Relaxed structures: I4/mmm TiAl3(101) on Fm-3m Au(111)

2 cells of TiAl3(101) on 5 of Au(111), with [11-1] along [1-21]; the film is strained by +4.2% and −1.7% in the plane and −0.4% along its normal. The learned potential PET-MAD placed the film on the substrate, for up to three pairs of terminations. DFT then relaxed up to 6 Å on each side of the interface, with the rest of the substrate held and the rest of the film rigid, and the same atoms of each slab alone.

The interface (24 Al, 25 Au and 8 Ti atoms), relaxed in r2SCAN+rVV10:
57
Lattice="0 5.0357 0 -7.2684 -2.5178 0 0 0 38.4" pbc="T T F"
Au -7.267 -0.842 7.084
Au -4.36 -0.842 7.084
Au -5.813 1.676 7.084
Au -2.906 1.676 7.084
Au -1.452 4.194 7.084
Au -5.814 -0.004 9.512
Au -2.907 -0.004 9.512
Au -4.361 2.514 9.512
Au -1.454 2.514 9.512
Au 0 5.032 9.512
Au -5.815 -1.679 11.883
Au -4.361 0.839 11.883
Au -1.454 0.839 11.883
Au -2.907 3.357 11.883
Au 0 3.357 11.883
Au -5.952 1.644 14.129
Au -4.387 -0.771 14.186
Au -2.735 1.598 14.189
Au -1.48 4.117 14.384
Au -7.221 -0.908 14.632
Au -4.379 2.359 16.178
Au -3.173 -0.141 16.717
Au -7.101 1.125 16.696
Au -6.095 -1.295 17.766
Au -2.144 2.43 17.786
Al -1.186 0.116 18.382
Al -4.919 1.318 18.389
Ti -3.761 -0.956 19.366
Ti -0.105 2.861 19.464
Al -2.735 1.616 20.234
Al -6.337 -2.149 20.261
Al -5.255 0.432 21.105
Al -1.658 4.231 21.095
Al -0.601 1.729 21.967
Al -4.211 2.992 21.966
Ti -6.814 1.768 22.84
Ti -3.177 0.518 22.851
Al -5.766 -0.697 23.702
Al -2.132 3.086 23.709
Al -1.071 0.621 24.58
Al -4.706 1.88 24.58
Al -3.638 -0.591 25.444
Al -0.004 3.186 25.444
Ti -6.221 -1.796 26.315
Ti -2.587 1.981 26.315
Al -1.551 -0.49 27.171
Al -5.185 0.769 27.171
Al -0.476 2.095 28.029
Al -4.11 3.354 28.029
Al -3.051 0.883 28.858
Al -6.686 2.142 28.858
Ti -5.635 -0.341 29.79
Ti -2.001 3.436 29.79
Al -0.952 1.059 30.621
Al -4.586 2.318 30.621
Al -3.376 0.108 31.354
Al -7.01 1.367 31.354

The strained slab of I4/mmm TiAl3(101) alone (24 Al and 8 Ti atoms), relaxed in r2SCAN+rVV10:
32
Lattice="0 5.0357 0 -7.2684 -2.5178 0 0 0 25.92" pbc="T T F"
Al -1.268 0.117 6.553
Al -4.903 1.376 6.553
Ti -3.76 -0.99 7.3
Ti -0.126 2.787 7.3
Al -6.386 -2.206 8.146
Al -2.751 1.571 8.145
Al -5.324 0.333 9.066
Al -1.69 4.109 9.066
Al -0.612 1.664 9.92
Al -4.246 2.923 9.92
Ti -3.21 0.455 10.804
Ti -6.844 1.714 10.804
Al -5.798 -0.753 11.669
Al -2.164 3.023 11.669
Al -1.103 0.558 12.539
Al -4.737 1.817 12.539
Al -3.67 -0.654 13.403
Al -0.036 3.123 13.403
Ti -6.253 -1.858 14.274
Ti -2.619 1.918 14.274
Al -5.217 0.706 15.13
Al -1.583 4.483 15.13
Al -0.507 2.032 15.987
Al -4.142 3.291 15.987
Al -3.083 0.82 16.817
Al -6.717 2.079 16.817
Ti -5.667 -0.404 17.749
Ti -2.033 3.373 17.749
Al -0.984 0.997 18.58
Al -4.618 2.255 18.58
Al -3.408 0.045 19.313
Al -7.042 1.304 19.313

The interface (24 Al, 25 Au and 8 Ti atoms), relaxed in r2SCAN+rVV10:
57
Lattice="0 5.0357 0 -7.2684 -2.5178 0 0 0 38.4" pbc="T T F"
Au -7.267 -0.842 7.103
Au -4.36 -0.842 7.103
Au -5.813 1.676 7.103
Au -2.906 1.676 7.103
Au -1.452 4.194 7.103
Au -5.814 -0.004 9.53
Au -2.907 -0.004 9.53
Au -4.361 2.514 9.53
Au -1.454 2.514 9.53
Au 0 5.032 9.53
Au -5.815 -1.679 11.902
Au -4.361 0.839 11.902
Au -1.454 0.839 11.902
Au -2.907 3.357 11.902
Au 0 3.357 11.902
Au -4.516 -0.882 14.114
Au -2.957 1.763 14.219
Au -1.233 4.131 14.208
Au -0.055 1.612 14.447
Au -5.755 1.605 14.916
Au -2.933 -0.175 16.168
Au -5.625 -1.138 16.673
Au -1.765 2.401 16.743
Au -0.618 -0.047 17.641
Au -4.636 1.355 17.654
Al -7.068 0.056 18.392
Al -3.53 3.683 18.361
Al -2.369 1.324 19.206
Al -6.002 2.671 19.361
Ti -4.935 0.173 20.173
Ti -1.36 3.954 20.158
Al -0.297 1.533 20.998
Al -3.862 2.771 21.016
Al -2.855 0.283 21.886
Al -6.496 1.541 21.87
Al -5.425 -0.922 22.743
Al -1.781 2.864 22.759
Ti -0.744 0.392 23.611
Ti -4.384 1.651 23.613
Al -3.34 -0.816 24.49
Al -6.974 0.442 24.49
Al -5.904 -2.025 25.355
Al -2.269 1.752 25.355
Al -4.836 0.54 26.219
Al -1.202 4.317 26.219
Ti -0.162 1.846 27.076
Ti -3.796 3.105 27.076
Al -2.761 0.638 27.951
Al -6.395 1.897 27.951
Al -5.32 -0.564 28.778
Al -1.685 3.213 28.778
Al -0.636 0.695 29.709
Al -4.271 1.954 29.709
Ti -3.238 -0.495 30.525
Ti -6.872 0.764 30.525
Al -5.757 -1.616 31.3
Al -2.123 2.161 31.3

The strained slab of I4/mmm TiAl3(101) alone (24 Al and 8 Ti atoms), relaxed in r2SCAN+rVV10:
32
Lattice="0 5.0357 0 -7.2684 -2.5178 0 0 0 25.92" pbc="T T F"
Al -7.244 -0.311 6.576
Al -3.613 3.46 6.576
Al -2.401 1.264 7.288
Al -6.039 2.523 7.287
Ti -4.98 0.147 8.128
Ti -1.347 3.923 8.129
Al -0.301 1.443 9.077
Al -3.936 2.702 9.078
Al -2.881 0.222 9.897
Al -6.515 1.48 9.897
Al -5.438 -0.957 10.77
Al -1.803 2.82 10.77
Ti -0.762 0.352 11.637
Ti -4.396 1.611 11.637
Al -3.351 -0.847 12.51
Al -6.986 0.412 12.51
Al -2.281 1.721 13.375
Al -5.915 2.98 13.375
Al -4.848 0.509 14.239
Al -1.214 4.286 14.239
Ti -0.174 1.815 15.096
Ti -3.808 3.074 15.096
Al -2.772 0.608 15.971
Al -6.407 1.866 15.971
Al -5.332 -0.594 16.798
Al -1.697 3.182 16.798
Al -0.648 0.664 17.729
Al -4.282 1.923 17.729
Ti -3.25 -0.526 18.545
Ti -6.884 0.733 18.545
Al -5.769 -1.647 19.32
Al -2.135 2.13 19.32
